Relaxed structures: Sb(0001) on Ta-ended TaN(10−12) (tungsten carbide structure)

The metal film is strained to fit the substrate, and the learned potential PET-MAD placed it. DFT then relaxed the substrate's upper half and the film's two nearest planes, with the rest of the film rigid.

The substrate's slab alone (42 N and 42 Ta atoms), relaxed in r2SCAN+rVV10:
84
Lattice="-3.9441 -7.8549 0 9.1143 -7.8549 0 0 0 30.473" pbc="T T F"
N 5.337 -14.154 5.5
N 6.652 -11.536 5.5
N 1.437 -8.918 5.5
N 7.967 -8.918 5.5
N 2.752 -6.3 5.5
N 4.067 -3.681 5.5
Ta 5.134 -12.413 6.269
Ta -0.081 -9.795 6.269
Ta 6.448 -9.795 6.269
Ta 1.234 -7.176 6.269
Ta 7.763 -7.176 6.269
Ta 2.548 -4.558 6.269
N 3.263 -11.473 6.782
N -1.952 -8.855 6.782
N 4.577 -8.855 6.782
N -0.637 -6.237 6.782
N 5.892 -6.237 6.782
N 0.678 -3.619 6.782
Ta 1.344 -12.149 7.394
Ta 2.659 -9.531 7.394
Ta -2.556 -6.913 7.394
Ta 3.973 -6.913 7.394
Ta -1.241 -4.294 7.394
Ta 0.074 -1.676 7.394
N 4.557 -13.762 8.01
N 5.872 -11.144 8.01
N 0.657 -8.526 8.01
N 7.186 -8.526 8.01
N 1.972 -5.907 8.01
N 3.287 -3.289 8.01
Ta 3.932 -11.81 8.775
Ta -1.282 -9.191 8.775
Ta 5.247 -9.191 8.775
Ta 0.033 -6.573 8.775
Ta 6.562 -6.573 8.775
Ta 1.347 -3.955 8.775
N 1.994 -10.837 9.154
N -3.22 -8.218 9.154
N 3.309 -8.218 9.154
N -1.906 -5.6 9.154
N 4.624 -5.6 9.154
N -0.591 -2.982 9.154
Ta 5.266 -14.119 9.999
Ta 6.58 -11.5 9.999
Ta 1.366 -8.882 9.999
Ta 7.895 -8.882 9.999
Ta 2.68 -6.264 9.999
Ta 3.995 -3.646 9.999
N 3.323 -13.143 10.458
N 4.638 -10.524 10.458
N -0.577 -7.906 10.458
N 5.952 -7.906 10.458
N 0.738 -5.288 10.458
N 2.052 -2.67 10.458
Ta 2.688 -11.185 11.257
Ta -2.527 -8.566 11.257
Ta 4.002 -8.566 11.257
Ta -1.212 -5.948 11.257
Ta 5.317 -5.948 11.257
Ta 0.102 -3.33 11.257
N 5.957 -12.827 11.679
N 0.742 -10.209 11.679
N 7.272 -10.209 11.679
N 2.057 -7.591 11.679
N 8.586 -7.591 11.679
N 3.372 -4.973 11.679
Ta 3.997 -13.482 12.565
Ta 5.311 -10.864 12.565
Ta 0.097 -8.245 12.565
Ta 6.626 -8.245 12.565
Ta 1.412 -5.627 12.565
Ta 2.726 -3.009 12.565
N 2.03 -12.494 12.856
N 3.345 -9.876 12.856
N -1.87 -7.257 12.856
N 4.659 -7.257 12.856
N -0.555 -4.639 12.856
N 0.76 -2.021 12.856
Ta 1.38 -10.533 13.657
Ta -3.835 -7.915 13.657
Ta 2.695 -7.915 13.657
Ta -2.52 -5.296 13.657
Ta 4.009 -5.296 13.657
Ta -1.205 -2.678 13.657

The strained film alone (36 Sb atoms), relaxed in r2SCAN+rVV10:
36
Lattice="-3.9441 -7.8549 0 9.1143 -7.8549 0 0 0 30.473" pbc="T T F"
Sb -0.011 -9.841 15.95
Sb 4.341 -9.841 15.95
Sb -2.392 -5.914 15.95
Sb 1.961 -5.914 15.95
Sb 6.313 -5.914 15.95
Sb -0.42 -1.986 15.95
Sb 4.507 -12.441 17.417
Sb -2.226 -8.513 17.417
Sb 2.126 -8.513 17.417
Sb 6.479 -8.513 17.417
Sb -0.254 -4.586 17.417
Sb 4.099 -4.586 17.417
Sb 4.708 -14.977 19.66
Sb 2.327 -11.05 19.66
Sb 6.68 -11.05 19.66
Sb -0.053 -7.122 19.66
Sb 4.299 -7.122 19.66
Sb 1.919 -3.195 19.66
Sb 0.083 -9.741 21.17
Sb 4.436 -9.741 21.17
Sb -2.298 -5.813 21.17
Sb 2.055 -5.813 21.17
Sb 6.408 -5.813 21.17
Sb -0.326 -1.886 21.17
Sb 4.572 -12.359 23.441
Sb -2.162 -8.432 23.441
Sb 2.191 -8.432 23.441
Sb 6.544 -8.432 23.441
Sb -0.19 -4.504 23.441
Sb 4.163 -4.504 23.441
Sb 4.708 -14.977 24.951
Sb 2.327 -11.05 24.951
Sb 6.68 -11.05 24.951
Sb -0.053 -7.122 24.951
Sb 4.299 -7.122 24.951
Sb 1.919 -3.195 24.951
